Relaxed structures from a DFT study of Mn on Zn's site at the prismatic stacking fault on (11-20) in ZnO (P63mc)

They can include metastable forms and reference structures, such as a clean host or a free molecule. Learned potentials proposed many of the starting structures, and made any amorphous part.

A guest at one site (MnO120Zn119, net moment 5 μB), relaxed in r2SCAN:
240
Lattice="10.4233 0 0 0 11.2085 0 -2.6058 0 24.4823" pbc="T T T"
Zn 0 0.931 0.702
O 3.231 0.936 0.695
Zn 5.211 0.936 0.715
O 8.447 0.931 0.704
O 0.628 4.67 0.697
Zn 2.606 4.671 0.698
O 5.839 4.677 0.708
Zn 7.817 4.672 0.698
Zn 0 6.538 0.697
O 3.231 6.539 0.697
Zn 5.209 6.54 0.705
O 8.446 6.539 0.698
O 0.63 10.273 0.696
Zn 2.608 10.275 0.694
O 5.835 10.274 0.696
Zn 7.814 10.274 0.697
O 0.629 1.868 2.316
Zn 2.606 1.869 2.317
O 5.839 1.868 2.331
Zn 7.816 1.869 2.318
Zn 0 3.735 2.314
O 3.234 3.736 2.314
Zn 5.213 3.735 2.319
O 8.445 3.736 2.314
O 0.627 7.473 2.314
Zn 2.605 7.474 2.314
O 5.84 7.475 2.319
Zn 7.818 7.473 2.315
Zn -0.001 9.34 2.314
O 3.233 9.342 2.313
Zn 5.211 9.342 2.317
O 8.444 9.342 2.315
Zn 0 0.932 3.933
O 3.232 0.934 3.933
Zn 5.21 0.931 3.943
O 8.446 0.935 3.935
O 0.628 4.669 3.931
Zn 2.606 4.672 3.931
O 5.84 4.67 3.935
Zn 7.818 4.672 3.932
Zn 0 6.537 3.931
O 3.233 6.54 3.931
Zn 5.212 6.537 3.934
O 8.445 6.539 3.932
O 0.627 10.273 3.931
Zn 2.605 10.275 3.931
O 5.839 10.273 3.935
Zn 7.818 10.276 3.932
Zn 2.606 1.872 5.55
Zn 0.001 3.733 5.549
O 3.234 3.739 5.549
O 8.446 3.74 5.55
O 0.628 7.469 5.549
Zn 2.606 7.476 5.548
Zn 7.818 7.476 5.549
Zn 0 9.336 5.549
O 3.234 9.343 5.549
O 0.628 1.865 5.551
O 5.84 1.866 5.557
Zn 7.818 1.872 5.551
Zn 5.212 3.733 5.551
O 5.84 7.469 5.551
Zn 5.212 9.336 5.551
O 8.445 9.343 5.55
Zn 0 0.923 7.162
O 3.235 0.941 7.166
Zn 5.211 0.922 7.166
O 8.447 0.941 7.167
O 0.63 4.662 7.166
Zn 2.605 4.681 7.161
O 5.842 4.663 7.168
Zn 7.817 4.681 7.162
Zn 0 6.527 7.161
O 3.235 6.546 7.165
Zn 5.211 6.527 7.163
O 8.447 6.546 7.166
O 0.63 10.266 7.165
Zn 2.605 10.285 7.161
O 5.841 10.266 7.167
Zn 7.817 10.285 7.162
O 0.64 1.859 8.777
Zn 2.616 1.878 8.791
O 5.852 1.859 8.779
Zn 7.828 1.878 8.793
Zn 0.011 3.727 8.792
O 3.246 3.745 8.777
Zn 5.222 3.726 8.793
O 8.458 3.745 8.778
O 0.64 7.463 8.777
Zn 2.616 7.481 8.791
O 5.852 7.463 8.778
Zn 7.828 7.482 8.792
Zn 0.01 9.33 8.792
O 3.246 9.349 8.776
Zn 5.222 9.33 8.793
O 8.458 9.349 8.777
Zn 0.029 0.966 10.377
O 3.27 0.992 10.383
Zn 5.241 0.966 10.378
O 8.482 0.993 10.385
O 0.664 4.61 10.385
Zn 2.635 4.637 10.377
O 5.876 4.61 10.386
Zn 7.846 4.637 10.378
Zn 0.029 6.571 10.377
O 3.27 6.598 10.384
Zn 5.241 6.571 10.378
O 8.482 6.598 10.385
O 0.664 10.214 10.385
Zn 2.634 10.24 10.376
O 5.876 10.214 10.385
Zn 7.846 10.241 10.378
O 0.664 0.994 12.247
O 5.876 0.993 12.247
O 3.27 4.611 12.246
O 8.482 4.611 12.248
O 0.664 6.599 12.247
O 5.876 6.599 12.248
O 3.27 10.214 12.246
O 8.482 10.214 12.248
Zn 2.634 0.967 12.251
Zn 7.846 0.967 12.255
Zn 0.029 4.638 12.255
Zn 5.241 4.638 12.255
Zn 2.635 6.572 12.253
Zn 7.846 6.572 12.255
Zn 0.029 10.241 12.255
Zn 5.24 10.241 12.255
Zn 0.01 1.878 13.839
O 3.247 1.86 13.849
Zn 5.223 1.878 13.839
Zn 2.616 3.728 13.838
Zn 7.828 3.727 13.841
Zn 0.01 7.482 13.84
Zn 5.222 7.482 13.841
Zn 2.616 9.33 13.838
Zn 7.828 9.331 13.84
O 8.458 1.86 13.855
O 0.64 3.746 13.855
O 5.852 3.746 13.855
O 3.246 7.464 13.854
O 8.458 7.463 13.856
O 0.64 9.349 13.856
O 5.852 9.349 13.855
O 0.628 0.941 15.465
Zn 2.604 0.922 15.46
O 5.842 0.942 15.465
Zn 7.818 0.923 15.47
Zn 0 4.681 15.471
O 3.236 4.664 15.464
Zn 5.212 4.681 15.471
O 8.447 4.662 15.468
O 0.629 6.547 15.467
Zn 2.606 6.528 15.469
O 5.841 6.546 15.467
Zn 7.817 6.527 15.471
Zn -0.001 10.285 15.471
O 3.236 10.267 15.464
Zn 5.212 10.286 15.47
O 8.447 10.266 15.467
Zn 0.001 1.872 17.082
O 3.234 1.865 17.068
Zn 5.211 1.871 17.081
O 8.446 1.865 17.082
O 0.628 3.739 17.083
Zn 2.607 3.732 17.079
O 5.84 3.739 17.083
Zn 7.818 3.732 17.084
Zn -0.001 7.477 17.084
O 3.234 7.472 17.079
Zn 5.213 7.476 17.084
O 8.445 7.47 17.084
O 0.628 9.345 17.084
Zn 2.606 9.339 17.081
O 5.839 9.344 17.083
Zn 7.817 9.337 17.084
O 0.626 0.937 18.703
Zn 2.605 0.935 18.685
O 5.841 0.932 18.696
Zn 7.817 0.93 18.697
O -1.977 4.669 18.701
Zn 0 4.672 18.701
O 3.234 4.675 18.691
Zn 5.211 4.673 18.701
O 0.625 6.541 18.701
Zn 2.603 6.538 18.694
O 5.84 6.54 18.701
Zn 7.818 6.537 18.702
O -1.976 10.272 18.702
Zn 0.002 10.276 18.704
O 3.229 10.272 18.703
Zn 5.209 10.275 18.702
O -1.995 1.869 20.318
Zn -0.019 1.873 20.314
O 3.252 1.895 20.271
Zn 5.226 1.875 20.311
O 0.626 3.736 20.32
Zn 2.605 3.749 20.31
O 5.841 3.746 20.321
Zn 7.817 3.742 20.321
O -1.978 7.469 20.321
Zn 0 7.469 20.322
O 3.233 7.458 20.316
Zn 5.211 7.47 20.32
O 0.625 9.34 20.323
Zn 2.605 9.323 20.314
O 5.84 9.337 20.314
Zn 7.817 9.336 20.316
O 0.568 0.934 21.941
Mn 2.609 0.933 21.942
O 5.827 0.935 21.941
Zn 7.813 0.934 21.94
O -1.976 4.671 21.94
Zn 0.003 4.669 21.94
O 3.23 4.666 21.941
Zn 5.209 4.672 21.94
O 0.628 6.538 21.94
Zn 2.607 6.537 21.94
O 5.838 6.54 21.94
Zn 7.816 6.538 21.94
O 3.253 10.214 21.941
O -1.996 10.269 21.94
Zn -0.019 10.265 21.94
Zn 5.227 10.262 21.941
O -1.996 1.87 23.563
Zn -0.019 1.873 23.568
O 3.253 1.896 23.612
Zn 5.227 1.875 23.571
O 0.626 3.736 23.561
Zn 2.605 3.75 23.571
O 5.841 3.746 23.56
Zn 7.817 3.743 23.56
O -1.978 7.469 23.559
Zn 0 7.469 23.559
O 3.233 7.458 23.565
Zn 5.211 7.469 23.561
O 0.625 9.339 23.557
Zn 2.605 9.324 23.567
O 5.841 9.336 23.567
Zn 7.817 9.336 23.565

A guest at one site (MnO120Zn119, net moment 5 μB), relaxed in r2SCAN:
240
Lattice="10.4233 0 0 0 11.2085 0 -2.6058 0 24.4823" pbc="T T T"
Zn 0.001 0.933 0.692
O 3.235 0.933 0.69
Zn 5.213 0.933 0.694
O 8.446 0.933 0.693
O 0.629 4.67 0.694
Zn 2.607 4.671 0.693
O 5.84 4.671 0.695
Zn 7.819 4.671 0.694
Zn 0.001 6.538 0.693
O 3.235 6.538 0.692
Zn 5.213 6.538 0.694
O 8.446 6.538 0.694
O 0.629 10.274 0.694
Zn 2.607 10.274 0.692
O 5.84 10.274 0.694
Zn 7.819 10.274 0.694
O 0.628 1.867 2.309
Zn 2.606 1.869 2.304
O 5.841 1.868 2.31
Zn 7.819 1.868 2.31
Zn 0.001 3.735 2.31
O 3.234 3.736 2.309
Zn 5.213 3.735 2.311
O 8.446 3.736 2.311
O 0.629 7.471 2.311
Zn 2.607 7.472 2.31
O 5.841 7.471 2.312
Zn 7.819 7.472 2.311
Zn 0.001 9.338 2.31
O 3.235 9.339 2.308
Zn 5.213 9.338 2.311
O 8.446 9.34 2.311
Zn 0 0.93 3.924
O 3.235 0.931 3.917
Zn 5.213 0.93 3.924
O 8.446 0.933 3.926
O 0.628 4.668 3.929
Zn 2.607 4.671 3.926
O 5.84 4.668 3.929
Zn 7.818 4.671 3.928
Zn 0.001 6.535 3.928
O 3.235 6.538 3.927
Zn 5.213 6.535 3.928
O 8.446 6.538 3.929
O 0.629 10.271 3.928
Zn 2.607 10.273 3.926
O 5.841 10.271 3.929
Zn 7.819 10.274 3.928
O 0.627 1.863 5.543
Zn 2.605 1.871 5.528
O 5.842 1.864 5.541
Zn 7.82 1.87 5.543
Zn 0.001 3.731 5.545
O 3.235 3.737 5.544
Zn 5.213 3.73 5.545
O 8.446 3.738 5.547
O 0.629 7.466 5.548
Zn 2.607 7.472 5.545
O 5.841 7.466 5.547
Zn 7.819 7.474 5.546
Zn 0.002 9.334 5.545
O 3.235 9.338 5.542
Zn 5.213 9.334 5.545
O 8.447 9.342 5.546
O 3.238 0.933 7.136
Zn 0.001 0.919 7.154
Zn 5.213 0.92 7.151
O 8.449 0.938 7.159
O 0.63 4.659 7.164
Zn 2.606 4.677 7.157
O 5.841 4.659 7.164
Zn 7.817 4.679 7.16
Zn 0 6.525 7.16
O 3.237 6.54 7.161
Zn 5.213 6.525 7.159
O 8.447 6.544 7.163
O 0.631 10.263 7.163
Zn 2.608 10.278 7.156
O 5.842 10.263 7.164
Zn 7.818 10.282 7.159
O 0.638 1.856 8.772
Zn 2.615 1.874 8.752
O 5.857 1.86 8.762
Zn 7.831 1.879 8.782
Zn 0.012 3.725 8.791
O 3.245 3.741 8.775
Zn 5.222 3.725 8.791
O 8.459 3.746 8.777
O 0.64 7.458 8.777
Zn 2.616 7.47 8.789
O 5.852 7.458 8.776
Zn 7.828 7.478 8.791
Zn 0.012 9.327 8.789
O 3.245 9.335 8.769
Zn 5.221 9.325 8.789
O 8.459 9.345 8.774
O 3.287 0.958 10.311
Zn 0.016 0.967 10.371
Zn 5.258 0.951 10.355
O 8.469 0.992 10.381
O 0.664 4.606 10.387
Zn 2.634 4.631 10.38
O 5.875 4.606 10.387
Zn 7.846 4.635 10.379
Zn 0.028 6.568 10.379
O 3.27 6.59 10.385
Zn 5.241 6.568 10.378
O 8.481 6.596 10.386
O 0.657 10.215 10.385
Zn 2.626 10.223 10.369
O 5.882 10.205 10.383
Zn 7.853 10.235 10.376
O 0.638 1.003 12.244
Mn 2.686 1.05 12.231
O 5.86 0.999 12.245
O 8.483 4.611 12.249
O 0.665 6.597 12.249
O 5.874 6.598 12.249
O 3.274 10.207 12.235
O 8.475 10.217 12.249
Zn 7.838 0.969 12.254
Zn 0.03 4.636 12.258
O 3.268 4.603 12.253
Zn 5.24 4.636 12.258
Zn 2.636 6.572 12.256
Zn 7.846 6.572 12.256
Zn 5.243 10.234 12.251
Zn 0.023 10.251 12.259
Zn 0.001 1.88 13.846
Zn 7.832 3.733 13.846
Zn 0.012 7.486 13.84
Zn 5.221 7.484 13.842
Zn 2.618 9.339 13.835
Zn 7.827 9.332 13.844
O 3.265 1.896 13.936
Zn 5.239 1.884 13.86
O 8.447 1.86 13.858
O 0.639 3.748 13.863
Zn 2.616 3.75 13.868
O 5.856 3.754 13.862
O 3.245 7.468 13.856
O 8.458 7.465 13.856
O 0.641 9.354 13.854
O 5.851 9.352 13.858
O 0.625 0.945 15.472
Zn 2.602 0.925 15.505
O 5.848 0.94 15.481
Zn 7.823 0.923 15.48
Zn 0.001 4.687 15.479
O 3.238 4.684 15.488
Zn 5.213 4.688 15.479
O 8.449 4.667 15.473
Zn 2.604 6.545 15.478
Zn 7.819 6.532 15.474
O 0.628 6.553 15.47
O 5.843 6.553 15.47
Zn 0.002 10.286 15.473
O 3.233 10.269 15.469
Zn 5.21 10.286 15.475
O 8.449 10.266 15.471
Zn 0.002 1.876 17.092
O 3.235 1.871 17.111
Zn 5.213 1.874 17.093
O 8.447 1.868 17.09
O 0.63 3.743 17.089
Zn 2.61 3.738 17.095
O 5.841 3.742 17.089
Zn 7.819 3.735 17.09
Zn 0.001 7.48 17.089
O 3.236 7.477 17.093
Zn 5.214 7.479 17.09
O 8.446 7.472 17.088
O 0.629 9.348 17.088
Zn 2.607 9.343 17.091
O 5.84 9.347 17.088
Zn 7.818 9.34 17.089
O 0.627 0.938 18.708
Zn 2.605 0.934 18.722
O 5.841 0.937 18.71
Zn 7.819 0.935 18.708
O -1.977 4.671 18.707
Zn 0.002 4.675 18.708
O 3.235 4.674 18.713
Zn 5.213 4.674 18.708
O 0.629 6.543 18.705
Zn 2.607 6.541 18.708
O 5.841 6.542 18.706
Zn 7.819 6.539 18.706
O -1.978 10.275 18.706
Zn 0 10.278 18.707
O 3.234 10.276 18.709
Zn 5.213 10.279 18.708
O -1.978 1.87 20.325
Zn 0 1.872 20.326
O 3.235 1.872 20.333
Zn 5.213 1.871 20.327
O 0.629 3.739 20.324
Zn 2.607 3.739 20.328
O 5.841 3.739 20.325
Zn 7.819 3.738 20.324
O -1.977 7.474 20.324
Zn 0.001 7.475 20.324
O 3.235 7.474 20.326
Zn 5.213 7.475 20.324
O 0.628 9.343 20.323
Zn 2.607 9.341 20.326
O 5.84 9.342 20.324
Zn 7.818 9.341 20.324
O 0.628 0.935 21.941
Zn 2.606 0.934 21.947
O 5.841 0.935 21.943
Zn 7.818 0.934 21.942
O -1.977 4.672 21.942
Zn 0.001 4.672 21.942
O 3.235 4.673 21.945
Zn 5.213 4.672 21.942
O 0.629 6.54 21.94
Zn 2.607 6.54 21.942
O 5.841 6.54 21.941
Zn 7.819 6.539 21.941
O -1.977 10.275 21.941
Zn 0.001 10.276 21.941
O 3.234 10.275 21.943
Zn 5.213 10.276 21.942
O -1.977 1.869 23.558
Zn 0 1.87 23.557
O 3.235 1.87 23.562
Zn 5.213 1.869 23.559
O 0.629 3.737 23.558
Zn 2.607 3.737 23.56
O 5.84 3.737 23.559
Zn 7.818 3.737 23.558
O -1.977 7.473 23.559
Zn 0.001 7.473 23.558
O 3.235 7.473 23.56
Zn 5.213 7.473 23.559
O 0.629 9.34 23.557
Zn 2.607 9.34 23.559
O 5.84 9.341 23.559
Zn 7.818 9.34 23.558

A guest at one site (MnO120Zn119, net moment 5 μB), relaxed in r2SCAN:
240
Lattice="10.4233 0 0 0 11.2085 0 -2.6058 0 24.4823" pbc="T T T"
Zn 0.002 0.935 0.694
O 3.235 0.935 0.693
Zn 5.213 0.934 0.695
O 8.447 0.935 0.695
O 0.629 4.672 0.694
Zn 2.607 4.672 0.693
O 5.841 4.672 0.696
Zn 7.819 4.672 0.695
Zn 0.002 6.539 0.693
O 3.235 6.539 0.692
Zn 5.213 6.539 0.695
O 8.447 6.539 0.694
O 0.629 10.276 0.693
Zn 2.607 10.276 0.692
O 5.841 10.276 0.694
Zn 7.819 10.276 0.693
O 0.629 1.869 2.311
Zn 2.607 1.87 2.31
O 5.841 1.869 2.312
Zn 7.819 1.87 2.311
Zn 0.002 3.737 2.31
O 3.235 3.737 2.309
Zn 5.213 3.736 2.312
O 8.447 3.737 2.311
O 0.629 7.474 2.31
Zn 2.607 7.475 2.308
O 5.841 7.474 2.311
Zn 7.819 7.475 2.31
Zn 0.001 9.341 2.31
O 3.235 9.342 2.309
Zn 5.213 9.341 2.311
O 8.447 9.342 2.311
Zn 0.002 0.934 3.928
O 3.235 0.937 3.927
Zn 5.213 0.934 3.928
O 8.447 0.937 3.929
O 0.629 4.671 3.927
Zn 2.607 4.674 3.924
O 5.841 4.671 3.928
Zn 7.819 4.674 3.927
Zn 0.001 6.539 3.926
O 3.235 6.541 3.925
Zn 5.213 6.538 3.927
O 8.447 6.541 3.928
O 0.629 10.275 3.927
Zn 2.607 10.278 3.924
O 5.841 10.275 3.927
Zn 7.819 10.278 3.927
O 0.629 1.867 5.546
Zn 2.608 1.874 5.544
O 5.842 1.866 5.546
Zn 7.82 1.873 5.546
Zn 0.002 3.734 5.544
O 3.236 3.741 5.541
Zn 5.214 3.734 5.544
O 8.447 3.741 5.545
O 0.629 7.471 5.545
Zn 2.608 7.479 5.54
O 5.841 7.471 5.545
Zn 7.819 7.478 5.545
Zn 0.002 9.339 5.544
O 3.235 9.346 5.542
Zn 5.214 9.339 5.544
O 8.447 9.345 5.546
Zn 0.001 0.927 7.16
O 3.237 0.947 7.162
Zn 5.213 0.926 7.159
O 8.448 0.945 7.164
O 0.631 4.664 7.161
Zn 2.606 4.682 7.15
O 5.843 4.663 7.16
Zn 7.819 4.682 7.157
Zn 0 6.528 7.156
O 3.237 6.546 7.156
Zn 5.214 6.528 7.157
O 8.448 6.547 7.161
O 0.63 10.27 7.16
Zn 2.606 10.292 7.151
O 5.843 10.27 7.16
Zn 7.819 10.288 7.157
O 0.642 1.86 8.778
Zn 2.618 1.877 8.793
O 5.853 1.86 8.776
Zn 7.83 1.879 8.792
Zn 0.013 3.728 8.789
O 3.247 3.745 8.765
Zn 5.224 3.728 8.787
O 8.46 3.746 8.773
O 0.639 7.467 8.77
Zn 2.615 7.49 8.774
O 5.854 7.465 8.771
Zn 7.83 7.483 8.788
Zn 0.01 9.334 8.785
Zn 5.225 9.332 8.785
O 3.249 9.354 8.762
O 8.458 9.351 8.772
Zn 0.032 0.965 10.378
O 3.269 0.985 10.382
Zn 5.24 0.963 10.374
O 8.485 0.992 10.383
O 0.665 4.616 10.381
O 5.878 4.62 10.373
Zn 7.847 4.646 10.367
Zn 2.638 4.656 10.353
Zn 0.034 6.579 10.374
O 3.267 6.621 10.373
Zn 5.236 6.578 10.374
O 8.486 6.604 10.383
O 0.664 10.212 10.382
Zn 2.635 10.23 10.368
O 5.878 10.212 10.38
Zn 7.848 10.24 10.374
O 5.878 0.987 12.242
Zn 0.011 4.642 12.244
O 3.289 4.621 12.207
Zn 5.258 4.638 12.247
O 8.464 4.613 12.243
O 0.666 6.597 12.246
Zn 2.639 6.578 12.245
O 5.876 6.604 12.244
O 3.272 10.188 12.236
O 8.483 10.21 12.245
Zn 2.636 0.939 12.252
O 0.665 0.988 12.25
Zn 7.847 0.962 12.251
Zn 7.845 6.578 12.252
Zn 0.03 10.234 12.253
Zn 5.242 10.234 12.25
Zn -0.005 1.866 13.841
Zn 5.24 1.864 13.843
Zn 7.828 3.727 13.843
Zn 0.015 7.479 13.842
Zn 5.222 7.481 13.841
Zn 2.62 9.325 13.842
Zn 7.829 9.331 13.841
O 3.268 1.796 13.856
O 8.444 1.853 13.857
O 0.578 3.746 13.856
Mn 2.616 3.723 13.855
O 5.844 3.744 13.859
O 3.245 7.455 13.858
O 8.461 7.463 13.855
O 0.643 9.347 13.856
O 5.853 9.35 13.856
O 0.63 0.94 15.468
Zn 2.607 0.906 15.482
O 5.845 0.937 15.478
Zn 7.819 0.919 15.48
Zn -0.018 4.686 15.483
O 3.259 4.692 15.527
Zn 5.23 4.687 15.487
O 8.431 4.664 15.475
O 0.629 6.546 15.472
Zn 2.607 6.542 15.488
Zn 7.819 6.535 15.474
O 5.845 6.555 15.47
Zn 0.002 10.281 15.473
O 3.237 10.251 15.474
Zn 5.213 10.281 15.475
O 8.45 10.263 15.469
Zn 0.005 1.871 17.087
O 3.232 1.864 17.088
Zn 5.211 1.87 17.091
O 8.45 1.863 17.089
O 0.628 3.741 17.088
Zn 2.608 3.734 17.111
O 5.844 3.735 17.097
Zn 7.82 3.729 17.095
Zn 0.003 7.477 17.091
O 3.236 7.476 17.101
Zn 5.214 7.477 17.091
O 8.449 7.47 17.089
O 0.628 9.345 17.089
Zn 2.606 9.339 17.098
O 5.843 9.345 17.09
Zn 7.82 9.337 17.089
O 0.63 0.937 18.706
Zn 2.608 0.935 18.712
O 5.841 0.936 18.709
Zn 7.819 0.933 18.708
O -1.975 4.669 18.709
Zn 0.003 4.672 18.71
O 3.236 4.669 18.725
Zn 5.213 4.672 18.712
O 0.63 6.54 18.707
Zn 2.609 6.536 18.713
O 5.842 6.539 18.707
Zn 7.82 6.537 18.707
O -1.977 10.274 18.706
Zn 0.001 10.278 18.708
O 3.236 10.277 18.711
Zn 5.214 10.276 18.708
O -1.977 1.868 20.324
Zn 0.001 1.869 20.325
O 3.236 1.868 20.328
Zn 5.214 1.87 20.326
O 0.628 3.736 20.326
Zn 2.606 3.734 20.337
O 5.842 3.737 20.328
Zn 7.82 3.736 20.327
O -1.976 7.472 20.324
Zn 0.002 7.474 20.325
O 3.236 7.474 20.329
Zn 5.214 7.473 20.325
O 0.629 9.342 20.323
Zn 2.608 9.341 20.327
O 5.841 9.341 20.325
Zn 7.819 9.34 20.324
O 0.629 0.934 21.942
Zn 2.607 0.933 21.945
O 5.841 0.934 21.943
Zn 7.819 0.934 21.942
O -1.977 4.671 21.943
Zn 0.001 4.672 21.943
O 3.236 4.672 21.949
Zn 5.214 4.672 21.944
O 0.629 6.539 21.941
Zn 2.608 6.539 21.945
O 5.841 6.539 21.942
Zn 7.819 6.539 21.941
O -1.976 10.275 21.941
Zn 0.002 10.275 21.941
O 3.236 10.275 21.943
Zn 5.214 10.275 21.942
O -1.977 1.869 23.559
Zn 0.002 1.869 23.559
O 3.235 1.869 23.561
Zn 5.213 1.869 23.56
O 0.629 3.737 23.559
Zn 2.607 3.736 23.564
O 5.841 3.736 23.561
Zn 7.819 3.736 23.56
O -1.976 7.474 23.558
Zn 0.002 7.474 23.558
O 3.236 7.474 23.561
Zn 5.214 7.474 23.559
O 0.629 9.341 23.558
Zn 2.608 9.341 23.56
O 5.841 9.341 23.559
Zn 7.819 9.341 23.558

A guest at one site (MnO120Zn119, net moment 5 μB), relaxed in r2SCAN:
240
Lattice="10.4233 0 0 0 11.2085 0 -2.6058 0 24.4823" pbc="T T T"
Zn 0.001 0.934 0.695
O 3.234 0.934 0.694
Zn 5.212 0.933 0.699
O 8.446 0.934 0.696
O 0.629 4.671 0.694
Zn 2.607 4.671 0.694
O 5.841 4.671 0.696
Zn 7.819 4.671 0.695
Zn 0.001 6.538 0.694
O 3.235 6.539 0.693
Zn 5.213 6.538 0.695
O 8.446 6.539 0.694
O 0.629 10.275 0.694
Zn 2.607 10.275 0.694
O 5.84 10.275 0.696
Zn 7.819 10.275 0.695
O 0.629 1.868 2.312
Zn 2.607 1.869 2.311
O 5.841 1.868 2.314
Zn 7.819 1.869 2.312
Zn 0.001 3.736 2.311
O 3.235 3.737 2.311
Zn 5.213 3.736 2.312
O 8.446 3.737 2.312
O 0.629 7.472 2.311
Zn 2.607 7.473 2.31
O 5.841 7.472 2.312
Zn 7.819 7.473 2.311
Zn 0.001 9.34 2.311
O 3.235 9.341 2.311
Zn 5.213 9.34 2.312
O 8.446 9.341 2.312
Zn 0.001 0.932 3.928
O 3.235 0.935 3.927
Zn 5.213 0.932 3.929
O 8.447 0.935 3.929
O 0.629 4.669 3.928
Zn 2.607 4.672 3.927
O 5.841 4.669 3.929
Zn 7.819 4.672 3.928
Zn 0.001 6.537 3.927
O 3.235 6.539 3.927
Zn 5.213 6.537 3.928
O 8.446 6.54 3.928
O 0.629 10.273 3.928
Zn 2.607 10.276 3.927
O 5.841 10.273 3.929
Zn 7.819 10.276 3.928
O 0.629 1.865 5.546
Zn 2.607 1.872 5.542
O 5.841 1.865 5.546
Zn 7.819 1.872 5.545
Zn 0.002 3.733 5.545
O 3.235 3.739 5.545
Zn 5.214 3.732 5.546
O 8.447 3.739 5.547
O 0.629 7.469 5.546
Zn 2.607 7.476 5.543
O 5.841 7.469 5.546
Zn 7.819 7.476 5.545
Zn 0.002 9.337 5.545
O 3.235 9.343 5.545
Zn 5.213 9.336 5.546
O 8.447 9.343 5.547
Zn 0.001 0.923 7.158
O 3.237 0.941 7.158
Zn 5.213 0.923 7.158
O 8.449 0.942 7.162
O 0.631 4.662 7.162
Zn 2.607 4.68 7.156
O 5.843 4.662 7.163
Zn 7.818 4.68 7.159
Zn 0.001 6.527 7.157
O 3.237 6.545 7.159
Zn 5.213 6.526 7.158
O 8.448 6.545 7.162
O 0.631 10.267 7.162
Zn 2.607 10.286 7.156
O 5.843 10.267 7.162
Zn 7.819 10.285 7.159
O 0.641 1.859 8.774
Zn 2.617 1.878 8.782
O 5.854 1.859 8.773
Zn 7.83 1.878 8.788
Zn 0.012 3.727 8.79
O 3.247 3.745 8.772
Zn 5.224 3.726 8.79
O 8.459 3.745 8.775
O 0.641 7.463 8.773
Zn 2.616 7.482 8.783
O 5.854 7.462 8.773
Zn 7.829 7.481 8.788
Zn 0.011 9.331 8.789
O 3.247 9.348 8.77
Zn 5.223 9.329 8.787
O 8.459 9.349 8.774
Zn 0.029 0.964 10.372
O 3.273 0.985 10.368
Zn 5.244 0.963 10.371
O 8.483 0.991 10.38
O 0.666 4.612 10.382
Zn 2.636 4.64 10.37
O 5.877 4.611 10.382
Zn 7.847 4.638 10.375
Zn 0.029 6.573 10.373
O 3.271 6.602 10.376
Zn 5.242 6.573 10.374
O 8.482 6.599 10.382
O 0.666 10.213 10.383
Zn 2.636 10.235 10.372
O 5.877 10.21 10.382
Zn 7.847 10.238 10.375
O 0.663 0.996 12.245
Zn 2.634 0.976 12.231
O 5.879 0.989 12.24
Zn 7.848 0.964 12.249
O 3.271 4.621 12.238
O 8.484 4.612 12.245
O 0.663 6.601 12.244
Zn 2.634 6.575 12.245
O 5.878 6.6 12.244
O 3.266 10.216 12.245
O 8.486 10.213 12.245
Zn 0.03 4.64 12.252
Zn 5.241 4.641 12.253
Zn 7.848 6.573 12.252
Zn 0.033 10.241 12.254
Zn 5.238 10.241 12.252
Zn -0.006 1.882 13.831
O 3.265 1.887 13.804
Zn 5.238 1.884 13.83
Zn 2.617 3.741 13.831
Zn 7.829 3.734 13.841
Zn 0.012 7.48 13.841
Zn 5.223 7.48 13.839
Zn 2.618 9.317 13.833
O 5.855 9.346 13.848
Zn 7.829 9.328 13.835
O 8.442 1.862 13.852
O 0.639 3.746 13.854
O 5.854 3.755 13.856
O 3.247 7.451 13.85
O 8.46 7.461 13.855
O 0.64 9.35 13.858
O 0.571 0.944 15.469
Mn 2.61 0.924 15.474
O 5.831 0.944 15.469
Zn 7.814 0.925 15.473
Zn 0.004 4.681 15.473
O 3.233 4.659 15.47
Zn 5.21 4.683 15.473
O 8.451 4.664 15.469
O 0.632 6.547 15.468
Zn 2.608 6.528 15.473
O 5.842 6.549 15.469
Zn 7.818 6.529 15.473
O 3.257 10.208 15.469
Zn -0.018 10.277 15.473
Zn 5.228 10.273 15.473
O 8.431 10.263 15.469
Zn -0.017 1.878 17.096
O 3.255 1.894 17.139
Zn 5.229 1.879 17.099
O 8.429 1.868 17.091
O 0.627 3.74 17.089
Zn 2.607 3.748 17.1
O 5.843 3.75 17.088
Zn 7.819 3.741 17.088
Zn 0.002 7.474 17.087
O 3.235 7.456 17.093
Zn 5.213 7.473 17.089
O 8.448 7.467 17.087
O 0.627 9.344 17.084
Zn 2.607 9.322 17.095
O 5.843 9.34 17.094
Zn 7.819 9.334 17.093
O 0.627 0.939 18.706
Zn 2.606 0.936 18.726
O 5.842 0.933 18.714
Zn 7.819 0.93 18.713
O -1.976 4.67 18.708
Zn 0.002 4.673 18.709
O 3.235 4.677 18.719
Zn 5.213 4.674 18.71
O 0.627 6.542 18.707
Zn 2.605 6.54 18.716
O 5.842 6.541 18.708
Zn 7.819 6.538 18.708
O -1.974 10.273 18.707
Zn 0.004 10.277 18.705
O 3.231 10.273 18.706
Zn 5.21 10.276 18.708
O -1.976 1.868 20.327
Zn 0.002 1.87 20.327
O 3.235 1.869 20.341
Zn 5.212 1.869 20.329
O 0.629 3.737 20.325
Zn 2.608 3.736 20.33
O 5.841 3.737 20.325
Zn 7.819 3.736 20.325
O -1.978 7.473 20.325
Zn 0 7.475 20.325
O 3.235 7.476 20.329
Zn 5.213 7.474 20.326
O 0.629 9.343 20.324
Zn 2.607 9.343 20.328
O 5.84 9.342 20.326
Zn 7.818 9.341 20.325
O 0.627 0.934 21.944
O 5.841 0.935 21.945
Zn 7.819 0.934 21.944
O -1.977 4.671 21.942
Zn 0.001 4.672 21.942
O 3.235 4.672 21.946
Zn 5.213 4.671 21.943
O 0.629 6.54 21.941
Zn 2.607 6.539 21.945
O 5.84 6.539 21.942
Zn 7.818 6.538 21.942
O -1.978 10.275 21.942
Zn 0 10.275 21.942
O 3.235 10.275 21.945
Zn 5.213 10.276 21.944
Zn 2.605 0.933 21.954
O -1.977 1.869 23.561
Zn 0 1.87 23.561
O 3.235 1.87 23.566
Zn 5.213 1.869 23.562
O 0.629 3.737 23.559
Zn 2.607 3.737 23.562
O 5.841 3.737 23.56
Zn 7.819 3.737 23.559
O -1.977 7.473 23.559
Zn 0.001 7.473 23.559
O 3.235 7.473 23.561
Zn 5.213 7.473 23.56
O 0.628 9.341 23.559
Zn 2.607 9.34 23.562
O 5.84 9.34 23.56
Zn 7.818 9.34 23.559
